Relaxed surfaces of Ti6Be2BC6 (R-3m)

Miller indices refer to the conventional cell with roughly a = 3.1 Å, c = 52.8 Å. A slab's termination, or an adsorbate's site, needn't be the most stable one. Unless it was free, the lattice is the bulk crystal's, which may come from another functional.

A (1 0 -1 10) slab (5 B, 10 Be, 30 C and 30 Ti atoms), relaxed in PBEsol with the first 27 atoms held:
75
Lattice="3.0394 0 0 0 19.7451 0 0 0 26.3319" pbc="T T F"
C 1.52 10.347 11.032
C 0 15.953 11.19
Ti 1.52 17.453 11.425
Be 0 11.225 11.576
C 0 18.973 11.651
Ti 1.52 0.684 11.908
B 0 2.339 12.066
Ti 1.52 3.994 12.225
C 0 5.451 12.481
Be 0 13.199 12.556
Ti 1.52 6.971 12.707
C 0 8.471 12.943
C 1.52 14.077 13.1
Ti 1.52 9.958 13.184
Ti 0 15.636 13.306
C 0 11.517 13.39
C 1.52 17.123 13.548
Ti 0 18.622 13.783
Be 1.52 12.395 13.934
C 1.52 0.397 14.009
Ti 0 1.854 14.266
B 1.52 3.509 14.424
Ti 0 5.164 14.583
C 1.52 6.621 14.839
Be 1.52 14.368 14.914
Ti 0 8.141 15.065
C 1.52 9.64 15.301
Ti 1.52 2.18 7.207
C 0 3.462 7.503
Be 0 10.92 8.047
Ti 1.52 4.865 8.07
C 0 6.27 8.203
B 0 1.162 8.402
C 1.52 11.779 8.373
Ti 1.52 7.709 8.556
C 0 9.209 8.665
Ti 0 13.268 8.701
C 1.52 14.764 8.822
B 1.52 1.053 9.103
Ti 0 16.181 9.14
Be 1.52 10.057 9.2
C 1.52 17.699 9.251
Ti 0 19.031 9.557
Ti 0 2.925 9.855
C 1.52 4.326 10.089
Be 1.52 12.022 10.225
Ti 0 5.859 10.394
C 1.52 7.339 10.584
C 0 12.903 10.743
Ti 0 8.825 10.856
Ti 1.52 14.467 10.999
Ti 0 11.123 15.501
C 0 15.241 15.455
Ti 1.52 16.789 15.644
C 1.52 12.685 15.751
C 0 18.282 15.913
Ti 1.52 0.046 16.103
Be 0 13.578 16.269
C 0 1.563 16.378
Ti 1.52 3.048 16.586
B 0 4.753 16.936
Ti 1.52 6.412 16.947
C 0 7.834 17.232
Ti 1.52 9.361 17.348
Be 0 15.575 17.297
C 0 10.807 17.665
Ti 1.52 12.319 17.79
C 1.52 16.433 17.834
Ti 0 17.962 17.941
C 0 13.826 18.114
C 1.52 19.453 18.293
Ti 0 1.137 18.39
Be 1.52 14.691 18.434
C 1.52 2.709 18.807
Ti 0 3.993 18.909

A (0001) slab (1 B, 2 Be, 6 C and 6 Ti atoms), relaxed in PBEsol:
15
Lattice="3.0394 0 0 -1.5197 2.6322 0 0 0 31.0561" pbc="T T F"
Be 0 0 7.433
C 0 1.755 7.877
Ti 1.52 0.877 9.185
C 0 0 10.421
Ti 0 1.755 11.65
C 1.52 0.877 12.922
Ti 0 0 14.109
B 0 1.755 15.528
Ti 1.52 0.877 16.947
C 0 0 18.134
Ti 0 1.755 19.406
C 1.52 0.877 20.636
Ti 0 0 21.871
C 0 1.755 23.179
Be 1.52 0.877 23.623

A (1 0 -1 16) slab (5 B, 10 Be, 30 C and 30 Ti atoms), relaxed in PBEsol with the first 30 atoms held:
75
Lattice="3.0394 0 0 0 22.5824 0 0 0 24.8183" pbc="T T F"
C 0 12.524 10.852
Ti 1.52 10.956 10.976
Ti 1.52 7.936 11.133
C 0 9.452 11.05
C 0 6.403 11.23
Be 1.52 13.497 11.2
Ti 1.52 4.924 11.283
B 0 3.273 11.474
C 0 0.143 11.717
Ti 1.52 1.621 11.664
Be 1.52 15.631 11.747
Ti 1.52 21.192 11.814
C 0 19.676 11.897
Ti 1.52 18.171 11.971
C 0 16.603 12.095
C 1.52 14.161 12.914
Ti 0 12.593 13.038
C 1.52 11.088 13.112
Ti 0 9.573 13.195
Ti 0 6.561 13.345
C 1.52 8.039 13.292
Be 0 15.133 13.262
B 1.52 4.909 13.535
Ti 0 3.257 13.726
C 1.52 1.779 13.779
Be 0 17.268 13.808
Ti 0 0.246 13.876
Ti 0 19.808 14.033
C 1.52 21.312 13.959
C 1.52 18.24 14.157
C 0 19.547 7.546
Ti 1.52 20.88 7.645
C 0 16.455 7.747
Be 1.52 12.458 7.821
Ti 1.52 17.904 7.769
C 0 13.377 7.947
B 0 1.291 8.009
Ti 1.52 14.912 7.955
B 1.52 1.401 8.487
C 1.52 10.864 8.762
C 1.52 7.792 8.953
Ti 0 9.327 8.986
C 1.52 4.738 9.114
Ti 0 6.336 9.15
Be 0 11.811 9.116
Ti 0 3.364 9.216
C 1.52 21.079 9.644
Be 0 13.986 9.705
Ti 0 22.476 9.683
C 1.52 18.039 9.818
Ti 0 19.539 9.795
Ti 0 16.55 9.947
C 1.52 14.974 10.023
C 0 15.8 14.98
Ti 1.52 14.224 15.052
Ti 1.52 11.216 15.211
C 0 12.736 15.186
Be 1.52 16.788 15.298
Ti 1.52 8.192 15.364
C 0 9.673 15.397
Ti 1.52 4.866 15.742
B 0 6.584 15.802
Ti 1.52 1.864 15.857
C 0 3.432 15.884
Be 1.52 18.962 15.887
C 0 0.396 16.049
Ti 1.52 21.446 16.021
C 0 19.91 16.242
Ti 0 15.882 17.047
C 1.52 17.406 17.057
Ti 0 12.918 17.23
Be 0 18.326 17.186
C 1.52 14.348 17.255
Ti 0 9.993 17.382
C 1.52 11.295 17.465

A (2 0 -2 29) slab (10 B, 20 Be, 60 C and 60 Ti atoms), relaxed in PBEsol with the first 59 atoms held:
150
Lattice="3.0394 0 0 -1.5197 43.5773 0 0 0 25.8064" pbc="T T F"
C 0 32.77 10.95
Ti 1.52 34.342 10.9
C 0 35.848 10.897
Ti 1.52 37.366 10.886
C 0 38.902 10.862
Ti 1.52 40.381 10.879
Be 0 8.688 10.977
Be 0 10.795 11.624
Ti 0 22.679 11.722
C 1.52 24.158 11.739
Ti 0 25.695 11.715
C 1.52 27.212 11.704
Ti 0 28.719 11.701
C 1.52 30.291 11.651
B 1.52 21.02 11.835
C 1.52 17.882 11.93
Ti 0 19.361 11.947
C 1.52 11.749 12.018
Ti 0 13.321 11.968
C 1.52 14.828 11.965
Ti 0 16.346 11.954
Be 0 31.246 12.046
C 0 9.271 12.72
Be 0 33.352 12.692
Ti 1.52 1.659 12.791
C 0 3.138 12.808
Ti 1.52 4.674 12.784
C 0 6.192 12.773
Ti 1.52 7.699 12.77
B 0 0 12.903
Ti 0 35.879 13.037
C 1.52 37.385 13.034
Ti 0 38.903 13.023
C 1.52 40.439 12.999
Ti 0 41.918 13.016
Be 1.52 10.225 13.114
C 1.52 34.307 13.086
Be 1.52 12.332 13.761
C 0 28.749 13.841
Ti 1.52 30.256 13.838
C 0 31.828 13.788
Ti 1.52 24.216 13.859
C 0 25.695 13.876
Ti 1.52 27.232 13.852
B 0 22.557 13.972
Ti 1.52 14.858 14.105
C 0 16.365 14.102
Ti 1.52 17.883 14.091
C 0 19.419 14.067
Ti 1.52 20.898 14.084
C 0 13.286 14.155
Be 1.52 32.783 14.183
Be 1.52 34.889 14.829
Ti 0 3.196 14.928
C 1.52 4.675 14.945
Ti 0 6.211 14.92
C 1.52 7.729 14.91
Ti 0 9.236 14.907
C 1.52 10.808 14.857
Be 0 7.816 7.55
C 1.52 14.91 7.614
C 1.52 8.728 7.721
C 1.52 11.811 7.667
Ti 0 10.261 7.801
Ti 0 13.258 7.757
Ti 0 16.237 7.775
B 1.52 19.198 8.271
C 0 6.18 8.417
C 0 0.062 8.487
C 0 3.108 8.466
B 1.52 40.507 8.495
Ti 1.52 1.636 8.585
Ti 1.52 4.636 8.558
Be 0 30.349 8.619
Ti 0 42.211 8.559
C 1.52 34.331 8.738
C 1.52 37.371 8.685
Be 1.52 7.109 8.813
B 0 19.284 8.758
C 1.52 31.262 8.793
Ti 0 35.81 8.822
Ti 0 38.797 8.775
Ti 0 32.797 8.867
Be 1.52 9.255 9.506
C 0 22.593 9.547
C 0 25.65 9.53
C 0 28.723 9.488
Ti 1.52 21.217 9.585
Ti 1.52 27.181 9.637
Ti 1.52 24.188 9.658
C 0 13.296 9.811
C 0 16.339 9.782
C 0 10.225 9.87
Ti 1.52 11.8 9.87
Ti 1.52 14.792 9.859
Ti 1.52 17.732 9.887
Be 1.52 29.655 9.884
C 1.52 4.663 10.617
Ti 0 6.182 10.641
C 1.52 7.743 10.576
Be 1.52 31.799 10.579
Ti 0 0.122 10.66
C 1.52 1.606 10.657
Ti 0 3.145 10.667
B 0 42.038 10.765
B 1.52 1.54 15.041
Ti 1.52 40.437 15.138
C 0 41.975 15.148
Ti 1.52 43.459 15.145
Be 0 11.778 15.228
C 0 35.842 15.226
Ti 1.52 37.401 15.162
C 0 38.919 15.188
Be 0 13.924 15.922
Ti 0 28.777 15.945
Ti 0 31.789 15.927
C 1.52 33.366 15.931
Ti 0 25.749 15.955
C 1.52 30.296 15.991
Ti 0 19.406 16.147
C 1.52 27.227 16.059
Ti 0 16.401 16.169
C 1.52 20.97 16.247
Ti 0 22.409 16.174
C 1.52 14.859 16.317
C 1.52 17.929 16.269
B 1.52 24.122 16.316
Be 0 34.337 16.294
Ti 1.52 10.781 16.939
Ti 1.52 4.781 17.031
Ti 1.52 7.768 16.984
C 0 12.318 17.012
Be 0 36.48 16.986
C 0 6.207 17.122
C 0 9.248 17.069
Ti 1.52 1.37 17.246
Be 1.52 13.228 17.186
Ti 0 38.95 17.245
Ti 0 41.947 17.22
B 0 3.074 17.312
C 1.52 40.476 17.339
C 1.52 43.52 17.319
C 1.52 37.409 17.384
Ti 1.52 30.382 18.041
Ti 1.52 33.351 17.999
Ti 1.52 27.454 18.056
C 0 31.808 18.133
C 0 34.871 18.08
C 0 28.75 18.199
Be 1.52 35.786 18.253

A (1 0 -1 10) slab (10 B, 20 Be, 60 C and 60 Ti atoms), relaxed in PBEsol with the first 52 atoms held:
150
Lattice="3.0394 0 0 0 39.4903 0 0 0 26.4903" pbc="T T F"
C 0 15.953 11.19
C 0 35.698 11.19
Ti 1.52 17.453 11.425
Ti 1.52 37.198 11.425
Be 0 11.225 11.576
Be 0 30.97 11.576
C 0 18.973 11.651
C 0 38.718 11.651
Ti 1.52 0.684 11.908
Ti 1.52 20.429 11.908
B 0 2.339 12.066
B 0 22.084 12.066
Ti 1.52 3.994 12.225
Ti 1.52 23.74 12.225
C 0 5.451 12.481
C 0 25.196 12.481
Be 0 13.199 12.556
Be 0 32.944 12.556
Ti 1.52 6.971 12.707
Ti 1.52 26.716 12.707
C 0 8.471 12.943
C 0 28.216 12.943
C 1.52 14.077 13.1
C 1.52 33.822 13.1
Ti 1.52 9.958 13.184
Ti 1.52 29.703 13.184
Ti 0 15.636 13.306
Ti 0 35.381 13.306
C 0 11.517 13.39
C 0 31.262 13.39
C 1.52 17.123 13.548
C 1.52 36.868 13.548
Ti 0 18.622 13.783
Ti 0 38.367 13.783
Be 1.52 12.395 13.934
Be 1.52 32.14 13.934
C 1.52 0.397 14.009
C 1.52 20.142 14.009
Ti 0 1.854 14.266
Ti 0 21.599 14.266
B 1.52 3.509 14.424
B 1.52 23.254 14.424
Ti 0 5.164 14.583
Ti 0 24.909 14.583
C 1.52 6.621 14.839
C 1.52 26.366 14.839
Be 1.52 14.368 14.914
Be 1.52 34.113 14.914
Ti 0 8.141 15.065
Ti 0 27.886 15.065
C 1.52 9.64 15.301
C 1.52 29.385 15.301
Ti 1.52 2.191 7.211
C 0 3.473 7.503
Ti 1.52 21.597 7.582
C 0 22.882 7.682
Ti 1.52 4.877 8.071
Be 0 10.946 8.051
Ti 1.52 24.452 8.1
Be 0 30.627 8.053
C 0 6.283 8.205
C 0 25.88 8.197
B 0 1.163 8.404
C 1.52 11.805 8.375
C 1.52 31.491 8.378
Ti 1.52 7.724 8.558
Ti 1.52 27.37 8.55
C 0 9.228 8.669
Ti 0 13.301 8.7
C 0 28.894 8.657
Ti 0 32.99 8.7
C 1.52 14.804 8.826
C 1.52 34.494 8.819
B 1.52 1.054 9.102
Ti 0 16.243 9.143
Ti 0 35.917 9.139
Be 1.52 10.075 9.204
Be 1.52 29.754 9.195
C 1.52 37.438 9.249
C 1.52 17.767 9.26
Ti 0 19.185 9.545
B 1.52 20.842 9.556
Ti 0 38.772 9.555
Ti 0 2.931 9.854
Ti 0 22.544 9.905
C 1.52 4.333 10.089
C 1.52 24.028 10.113
Be 1.52 12.04 10.225
Be 1.52 31.751 10.226
Ti 0 5.865 10.394
Ti 0 25.545 10.388
C 1.52 7.35 10.585
C 1.52 27.053 10.578
C 0 12.918 10.741
C 0 32.644 10.743
Ti 0 28.546 10.847
Ti 0 8.834 10.858
C 1.52 10.372 11.042
Ti 1.52 14.478 10.994
C 1.52 30.092 11.037
Ti 1.52 34.206 10.996
C 0 15.222 15.448
Ti 0 11.116 15.496
Ti 0 30.878 15.495
C 0 34.992 15.453
Ti 1.52 16.759 15.633
Ti 1.52 36.537 15.643
C 1.52 12.675 15.75
C 1.52 32.44 15.748
C 0 18.244 15.905
C 0 38.031 15.912
Ti 1.52 0.049 16.102
Ti 1.52 19.728 16.096
Be 0 13.554 16.266
Be 0 33.333 16.265
C 0 1.565 16.378
C 0 21.261 16.401
Ti 1.52 3.049 16.585
Ti 1.52 22.663 16.637
B 0 4.752 16.934
Ti 1.52 6.408 16.945
Ti 1.52 26.312 16.935
C 0 7.826 17.231
C 0 27.645 17.242
Ti 1.52 9.35 17.348
Be 0 15.518 17.286
Be 0 35.33 17.296
B 0 24.54 17.389
Ti 1.52 29.166 17.352
C 0 10.79 17.664
C 0 30.59 17.671
Ti 1.52 12.293 17.79
C 1.52 16.365 17.821
Ti 1.52 32.093 17.79
C 1.52 36.19 17.833
Ti 0 17.869 17.932
Ti 0 37.714 17.94
C 0 13.789 18.115
B 1.52 24.431 18.087
C 0 33.593 18.112
C 1.52 19.31 18.285
C 1.52 39.204 18.293
Ti 0 1.141 18.39
Be 1.52 14.648 18.439
Ti 0 20.717 18.419
Be 1.52 34.457 18.438
C 1.52 2.712 18.808
Ti 0 3.997 18.908
C 1.52 22.12 18.988
Ti 0 23.403 19.28

A (1 0 -1 16) slab (10 B, 20 Be, 60 C and 60 Ti atoms), relaxed in PBEsol:
150
Lattice="6.0789 0 0 0 22.5824 0 0 0 25.009" pbc="T T F"
C 0 19.46 7.524
C 3.04 19.469 7.52
Ti 1.516 20.776 7.608
Ti 4.563 20.777 7.608
C 0 16.397 7.747
C 3.04 16.398 7.748
Be 1.52 12.417 7.847
Be 4.559 12.417 7.847
Ti 1.519 17.835 7.765
Ti 4.56 17.835 7.765
C 0 13.338 7.969
C 3.039 13.337 7.968
Ti 1.519 14.864 7.966
Ti 4.559 14.865 7.966
B 0 1.455 8.144
B 1.472 1.512 8.813
B 4.604 1.51 8.807
C 1.519 10.841 8.803
C 4.559 10.841 8.803
C 1.519 7.787 9.021
C 4.559 7.786 9.022
Ti 0 9.308 9.034
Ti 3.039 9.306 9.036
Be 3.039 11.79 9.15
Ti 3.039 3.33 9.21
Ti 6.078 3.396 9.219
C 1.531 4.768 9.154
C 4.546 4.767 9.151
Ti 0 6.333 9.219
Ti 3.039 6.322 9.212
Be 0 11.79 9.15
C 1.534 21.055 9.599
C 4.545 21.055 9.599
Ti 0 22.443 9.611
Ti 3.039 22.554 9.598
Be 0 13.963 9.723
Be 3.04 13.964 9.722
C 1.519 18.014 9.81
C 4.559 18.014 9.81
Ti 0 19.512 9.776
Ti 3.04 19.527 9.773
C 1.52 14.95 10.034
C 4.559 14.951 10.034
Ti 0 16.522 9.954
Ti 3.04 16.527 9.953
C 0 12.518 10.874
C 3.039 12.518 10.874
Ti 1.52 10.953 11.02
Ti 4.559 10.954 11.02
C 0 9.439 11.087
C 3.039 9.438 11.086
Ti 1.52 7.923 11.213
Ti 4.559 7.925 11.211
Be 1.52 13.484 11.228
Be 4.559 13.485 11.228
Ti 1.522 4.901 11.339
Ti 4.556 4.899 11.337
C 0.001 6.389 11.296
C 3.038 6.387 11.296
B 3.039 3.239 11.394
B 0 3.25 11.413
C 0 0.162 11.649
C 3.04 0.163 11.632
Ti 1.513 1.646 11.59
Ti 4.565 1.647 11.592
Be 1.52 15.621 11.75
Be 4.559 15.621 11.751
Ti 1.522 21.19 11.785
Ti 4.557 21.189 11.785
C 0 19.675 11.87
C 3.04 19.675 11.869
Ti 1.52 18.18 11.968
Ti 4.559 18.18 11.968
C 0 16.594 12.081
C 3.039 16.595 12.081
C 1.52 14.17 12.928
C 4.559 14.17 12.928
Ti 0 12.584 13.041
Ti 3.039 12.584 13.041
C 1.52 11.089 13.14
C 4.559 11.089 13.139
Ti 0.003 9.575 13.224
Ti 3.037 9.574 13.224
Be 0.001 15.143 13.258
Be 3.039 15.143 13.259
Ti 3.046 6.535 13.419
Ti 6.073 6.535 13.417
C 1.519 8.019 13.377
C 4.559 8.02 13.36
B 1.521 4.942 13.615
B 4.559 4.931 13.596
C 1.521 1.795 13.713
C 4.558 1.793 13.713
Ti 0.003 3.283 13.672
Ti 3.037 3.281 13.67
Ti 0 0.256 13.798
Ti 3.039 0.259 13.796
Be 0 17.279 13.781
Be 3.039 17.28 13.781
C 1.52 21.326 13.923
C 4.559 21.325 13.922
Ti 0 19.81 13.989
Ti 3.039 19.811 13.989
C 1.52 18.247 14.135
C 4.559 18.246 14.135
C 0 15.813 14.975
C 3.039 15.814 14.975
Ti 1.52 14.238 15.056
Ti 4.559 14.242 15.055
Ti 1.52 11.237 15.236
Ti 4.559 11.253 15.233
C 0 12.75 15.199
C 3.04 12.75 15.199
Be 1.52 16.8 15.286
Be 4.559 16.801 15.286
Ti 1.52 8.21 15.411
Ti 4.559 8.322 15.398
C 0.014 9.709 15.41
C 3.025 9.709 15.41
Ti 4.559 1.848 15.79
Ti 1.52 1.86 15.797
Ti 4.56 4.785 15.79
Ti 1.521 4.852 15.799
C 0.013 3.414 15.858
C 3.028 3.414 15.855
Be 1.52 18.974 15.859
Be 4.559 18.974 15.859
C 0 0.396 15.987
C 3.04 0.395 15.988
Ti 1.52 21.458 15.973
Ti 4.559 21.456 15.975
B 3.087 6.669 16.196
B 6.034 6.672 16.202
C 0 19.923 16.206
C 3.04 19.923 16.206
B 4.559 6.727 16.865
Ti 0 15.899 17.043
Ti 3.04 15.9 17.043
C 1.52 17.427 17.041
C 4.559 17.427 17.04
Ti 0 12.929 17.244
Ti 3.04 12.929 17.244
Be 0 18.347 17.162
Be 3.04 18.347 17.162
C 1.52 14.366 17.261
C 4.559 14.367 17.262
Ti 3.043 9.988 17.401
Ti 6.075 9.987 17.401
C 1.52 11.295 17.489
C 4.559 11.304 17.485
